Relaxed structures from a DFT study of these cases:
- Nb in place of one Si atom in the top plane of the Co/Si-terminated CoSi(100) surface
- Nb in place of one Si atom 0.6 Å below the Co/Si-terminated CoSi(100) surface
- Nb in place of one Si atom 3.0 Å below the Co/Si-terminated CoSi(100) surface
- Nb in place of one Si atom 4.4 Å below the Co/Si-terminated CoSi(100) surface

They can include metastable forms, forms that only their symmetry keeps from distorting, and reference structures, such as a clean host or a free molecule. Many lattices were held, and may come from another functional. Learned potentials proposed many of the starting structures, and made any amorphous part.

A slab (40 Co, 1 Nb and 39 Si atoms), relaxed in rev-vdW-DF2 with the first 24 atoms held:
80
Lattice="8.833 0 0 0 8.833 0 0 0 23.3" pbc="T T F"
Co 3.776 1.568 5.5
Co 8.193 1.568 5.5
Co 3.776 5.985 5.5
Co 8.193 5.985 5.5
Si 2.903 3.722 5.555
Si 7.319 3.722 5.555
Si 2.903 8.139 5.555
Si 7.319 8.139 5.555
Si 1.514 1.514 6.374
Si 5.93 1.514 6.374
Co 0.64 3.776 6.428
Co 5.056 3.776 6.428
Si 1.514 5.93 6.374
Si 5.93 5.93 6.374
Co 0.64 8.193 6.428
Co 5.056 8.193 6.428
Co 2.848 2.848 7.708
Co 7.265 2.848 7.708
Co 2.848 7.265 7.708
Co 7.265 7.265 7.708
Si 3.722 0.695 7.763
Si 8.139 0.695 7.763
Si 3.722 5.111 7.763
Si 8.139 5.111 7.763
Co 1.576 0.632 8.632
Co 5.992 0.633 8.631
Si 0.688 2.892 8.566
Si 5.104 2.893 8.565
Co 1.576 5.047 8.632
Co 5.993 5.048 8.633
Si 0.688 7.309 8.564
Si 5.104 7.308 8.564
Co 3.777 1.554 9.924
Co 8.195 1.554 9.921
Co 3.775 5.97 9.921
Co 8.196 5.971 9.921
Si 2.901 3.707 9.975
Si 7.323 3.709 9.972
Si 2.904 8.127 9.972
Si 7.321 8.127 9.971
Si 1.511 1.504 10.793
Si 5.93 1.505 10.784
Co 0.643 3.754 10.836
Co 5.057 3.762 10.83
Si 1.515 5.921 10.78
Si 5.93 5.921 10.785
Co 0.644 8.187 10.831
Co 5.061 8.174 10.822
Co 2.839 2.831 12.124
Co 7.262 2.839 12.117
Co 2.84 7.263 12.123
Co 7.253 7.257 12.122
Si 3.726 0.667 12.191
Si 8.139 0.675 12.197
Si 3.722 5.09 12.193
Si 8.136 5.079 12.194
Co 5.986 0.65 13.004
Si 0.709 2.883 13.031
Si 5.119 2.895 12.99
Co 1.568 5.07 12.994
Co 5.983 5.063 13.013
Si 0.683 7.299 12.971
Si 5.104 7.32 12.996
Co 1.567 0.66 13.073
Co 3.738 1.582 14.31
Co 8.168 1.554 14.334
Co 3.723 5.994 14.312
Co 8.126 5.983 14.305
Si 7.287 3.728 14.547
Si 7.27 8.151 14.547
Si 2.884 3.797 14.558
Si 2.861 8.124 14.564
Co 0.639 3.813 15.093
Co 5.089 3.779 15.111
Co 0.625 8.184 15.088
Co 5.071 8.221 15.103
Si 5.915 1.583 15.162
Si 1.457 6.003 15.163
Si 5.878 6.007 15.171
Nb 1.583 1.583 15.44

A slab (40 Co, 1 Nb and 39 Si atoms), relaxed in rev-vdW-DF2 with the first 24 atoms held:
80
Lattice="8.833 0 0 0 8.833 0 0 0 23.3" pbc="T T F"
Co 3.776 1.568 5.5
Co 8.193 1.568 5.5
Co 3.776 5.985 5.5
Co 8.193 5.985 5.5
Si 2.903 3.722 5.555
Si 7.319 3.722 5.555
Si 2.903 8.139 5.555
Si 7.319 8.139 5.555
Si 1.514 1.514 6.374
Si 5.93 1.514 6.374
Co 0.64 3.776 6.428
Co 5.056 3.776 6.428
Si 1.514 5.93 6.374
Si 5.93 5.93 6.374
Co 0.64 8.193 6.428
Co 5.056 8.193 6.428
Co 2.848 2.848 7.708
Co 7.265 2.848 7.708
Co 2.848 7.265 7.708
Co 7.265 7.265 7.708
Si 3.722 0.695 7.763
Si 8.139 0.695 7.763
Si 3.722 5.111 7.763
Si 8.139 5.111 7.763
Co 1.577 0.633 8.634
Co 5.99 0.635 8.631
Si 0.691 2.892 8.566
Si 5.103 2.893 8.566
Co 1.576 5.046 8.634
Co 5.99 5.048 8.632
Si 0.688 7.311 8.563
Si 5.103 7.306 8.565
Co 3.772 1.558 9.928
Co 8.197 1.557 9.92
Co 3.774 5.964 9.93
Co 8.191 5.974 9.913
Si 2.905 3.709 9.981
Si 7.322 3.71 9.97
Si 2.901 8.124 9.971
Si 7.321 8.129 9.966
Si 1.517 1.506 10.795
Si 5.927 1.506 10.786
Co 0.647 3.755 10.838
Co 5.059 3.76 10.837
Si 1.512 5.929 10.775
Si 5.928 5.92 10.785
Co 0.643 8.182 10.831
Co 5.059 8.173 10.817
Co 7.271 2.839 12.117
Co 2.838 7.256 12.121
Co 7.256 7.263 12.112
Si 3.723 0.65 12.182
Si 8.147 0.673 12.186
Co 2.864 2.841 12.159
Si 3.722 5.085 12.227
Si 8.132 5.106 12.165
Co 1.577 0.64 13.024
Co 5.999 0.65 13.004
Si 0.717 2.885 13.024
Si 5.115 2.894 13.018
Co 1.526 5.102 12.994
Co 5.994 5.072 13.014
Si 0.69 7.32 13.01
Si 5.117 7.327 12.988
Co 3.783 1.481 14.313
Co 8.155 1.548 14.308
Co 3.753 6.027 14.33
Co 8.15 5.976 14.307
Si 7.352 3.719 14.389
Si 7.314 8.148 14.526
Nb 2.894 3.735 14.623
Si 2.874 8.146 14.619
Co 0.665 8.165 15.136
Co 5.115 8.204 15.104
Si 5.932 1.558 15.195
Co 0.621 3.747 15.202
Co 5.211 3.806 15.162
Si 5.929 6.051 15.171
Si 1.463 1.501 15.266
Si 1.459 5.985 15.258

A slab (40 Co, 1 Nb and 39 Si atoms), relaxed in rev-vdW-DF2 with the first 24 atoms held:
80
Lattice="8.833 0 0 0 8.833 0 0 0 23.3" pbc="T T F"
Co 3.776 1.568 5.5
Co 8.193 1.568 5.5
Co 3.776 5.985 5.5
Co 8.193 5.985 5.5
Si 2.903 3.722 5.555
Si 7.319 3.722 5.555
Si 2.903 8.139 5.555
Si 7.319 8.139 5.555
Si 1.514 1.514 6.374
Si 5.93 1.514 6.374
Co 0.64 3.776 6.428
Co 5.056 3.776 6.428
Si 1.514 5.93 6.374
Si 5.93 5.93 6.374
Co 0.64 8.193 6.428
Co 5.056 8.193 6.428
Co 2.848 2.848 7.708
Co 7.265 2.848 7.708
Co 2.848 7.265 7.708
Co 7.265 7.265 7.708
Si 3.722 0.695 7.763
Si 8.139 0.695 7.763
Si 3.722 5.111 7.763
Si 8.139 5.111 7.763
Si 5.104 7.289 8.542
Co 1.573 0.642 8.641
Co 5.994 0.639 8.628
Si 0.686 2.896 8.572
Si 5.101 2.895 8.567
Co 5.991 5.035 8.627
Co 1.572 5.052 8.632
Si 0.691 7.314 8.571
Co 3.749 1.565 9.915
Co 8.19 1.559 9.933
Co 3.764 5.962 9.929
Co 8.197 5.963 9.919
Si 2.883 3.725 9.989
Si 7.308 3.706 9.983
Si 2.905 8.12 9.983
Si 7.353 8.128 9.958
Co 5.14 8.103 10.743
Si 1.504 1.534 10.824
Si 5.928 1.503 10.783
Co 0.625 3.769 10.845
Si 1.493 5.92 10.799
Si 5.938 5.893 10.78
Co 0.652 8.194 10.849
Co 5.035 3.754 10.853
Co 7.226 2.866 12.149
Co 7.262 7.262 12.116
Si 8.144 0.708 12.204
Co 2.773 2.929 12.208
Si 3.694 5.095 12.227
Si 8.119 5.106 12.209
Co 2.798 7.232 12.161
Nb 3.727 0.656 12.264
Co 6.045 0.693 13.032
Co 5.959 5.093 13.027
Si 0.642 7.335 13.039
Si 5.133 7.3 12.981
Co 1.45 0.721 13.121
Si 5.071 2.927 13.06
Si 0.627 2.952 13.065
Co 1.517 5.104 13.061
Co 3.676 6.038 14.333
Co 8.089 6.021 14.338
Co 8.078 1.62 14.369
Co 3.615 1.674 14.491
Si 2.824 3.838 14.633
Si 7.262 3.783 14.561
Si 2.798 8.211 14.625
Si 7.26 8.189 14.572
Co 5.01 8.282 15.031
Co 5.052 3.855 15.142
Si 5.838 1.638 15.232
Co 0.611 3.838 15.188
Si 1.416 6.048 15.219
Si 5.834 6.079 15.179
Co 0.603 8.233 15.174
Si 1.359 1.632 15.292

A slab (40 Co, 1 Nb and 39 Si atoms), relaxed in rev-vdW-DF2 with the first 24 atoms held:
80
Lattice="8.833 0 0 0 8.833 0 0 0 23.3" pbc="T T F"
Co 3.776 1.568 5.5
Co 8.193 1.568 5.5
Co 3.776 5.985 5.5
Co 8.193 5.985 5.5
Si 2.903 3.722 5.555
Si 7.319 3.722 5.555
Si 2.903 8.139 5.555
Si 7.319 8.139 5.555
Si 1.514 1.514 6.374
Si 5.93 1.514 6.374
Co 0.64 3.776 6.428
Co 5.056 3.776 6.428
Si 1.514 5.93 6.374
Si 5.93 5.93 6.374
Co 0.64 8.193 6.428
Co 5.056 8.193 6.428
Co 2.848 2.848 7.708
Co 7.265 2.848 7.708
Co 2.848 7.265 7.708
Co 7.265 7.265 7.708
Si 3.722 0.695 7.763
Si 8.139 0.695 7.763
Si 3.722 5.111 7.763
Si 8.139 5.111 7.763
Co 1.567 0.628 8.628
Co 5.973 0.604 8.585
Si 0.702 2.908 8.566
Si 5.101 2.891 8.573
Co 1.573 5.064 8.641
Co 5.995 5.051 8.646
Si 0.682 7.315 8.569
Si 5.1 7.289 8.554
Co 3.719 1.542 9.904
Co 8.254 1.563 9.929
Co 3.769 5.973 9.925
Co 8.199 5.991 9.947
Si 2.9 3.734 9.986
Si 7.367 3.754 10.011
Si 2.881 8.119 9.981
Si 7.32 8.139 9.978
Si 1.546 1.523 10.814
Co 5.067 3.828 10.842
Si 1.528 5.95 10.811
Si 5.945 5.962 10.81
Co 5.029 8.131 10.813
Nb 6.001 1.576 10.868
Co 0.674 3.79 10.866
Co 0.648 8.199 10.85
Si 3.754 0.688 12.219
Co 2.89 2.871 12.152
Si 3.751 5.136 12.23
Si 8.194 5.176 12.241
Co 2.866 7.287 12.161
Co 7.276 7.314 12.163
Si 8.19 0.718 12.275
Co 7.39 2.99 12.31
Co 1.608 0.695 13.05
Si 0.721 7.363 13.044
Co 6.017 0.683 13.123
Si 0.776 2.941 13.067
Si 5.146 2.963 13.071
Co 1.613 5.121 13.054
Co 6.024 5.126 13.067
Si 5.133 7.344 13.055
Co 3.763 1.602 14.357
Co 8.189 1.618 14.399
Co 3.764 6.02 14.361
Co 8.181 6.043 14.374
Si 2.94 3.778 14.569
Si 7.352 3.806 14.647
Si 2.936 8.193 14.573
Si 7.35 8.199 14.635
Si 1.522 1.63 15.228
Co 0.734 3.841 15.168
Co 5.132 3.831 15.176
Si 5.923 6.046 15.234
Si 1.515 6.057 15.214
Co 5.127 8.238 15.191
Co 0.728 8.254 15.159
Si 5.914 1.634 15.271
